Relaxed crystal structures

Cu2WO5 (C2/m), relaxed in HSE06:
{"group": "C2/m", "cell": {"a": 9.623, "b": 6.583, "c": 8.259, "beta": 122.02}, "sites": [["Cu", "4e", 0.25, 0.25, 0], ["Cu", "4i", 0.0587, 0, 0.1949], ["W", "4i", 0.4043, 0, 0.6885], ["O", "4i", 0.1551, 0, 0.0325], ["O", "4i", 0.2573, 0, 0.4404], ["O", "4i", 0.3113, 0, 0.8205], ["O", "8j", 0.0313, 0.2791, 0.7557]]}

Cu5O2(AsO4)2 (P-1), relaxed in HSE06:
{"group": "P-1", "cell": {"a": 5.186, "b": 6.274, "c": 6.341, "alpha": 99.48, "beta": 94.64, "gamma": 94.92}, "sites": [["Cu", "1a", 0, 0, 0], ["Cu", "2i", 0.1467, 0.6657, 0.2236], ["Cu", "2i", 0.2495, 0.1245, 0.5479], ["As", "2i", 0.4034, 0.658, 0.7677], ["O", "2i", 0.0241, 0.9419, 0.2872], ["O", "2i", 0.1961, 0.4353, 0.6697], ["O", "2i", 0.2965, 0.3981, 0.157], ["O", "2i", 0.2834, 0.8013, 0.9811], ["O", "2i", 0.4245, 0.8107, 0.5703]]}

Cu3V2O8 (P-1), relaxed in HSE06:
{"group": "P-1", "cell": {"a": 5.099, "b": 5.763, "c": 6.483, "alpha": 71.27, "beta": 87.99, "gamma": 67.63}, "sites": [["Cu", "1a", 0, 0, 0], ["Cu", "2i", 0.2626, 0.1757, 0.3315], ["V", "2i", 0.3572, 0.3291, 0.7892], ["O", "2i", 0.1354, 0.6374, 0.6593], ["O", "2i", 0.2174, 0.1994, 0.0294], ["O", "2i", 0.3232, 0.6739, 0.1551], ["O", "2i", 0.3803, 0.1339, 0.6251]]}

CuCr2O4 (I41/amd), relaxed in HSE06:
{"group": "I4_1/amd", "origin": 2, "cell": {"a": 6.027, "c": 7.873}, "sites": [["Cu", "4a", 0, 0.75, 0.125], ["Cr", "8d", 0, 0, 0.5], ["O", "16h", 0, 0.0343, 0.2495]]}
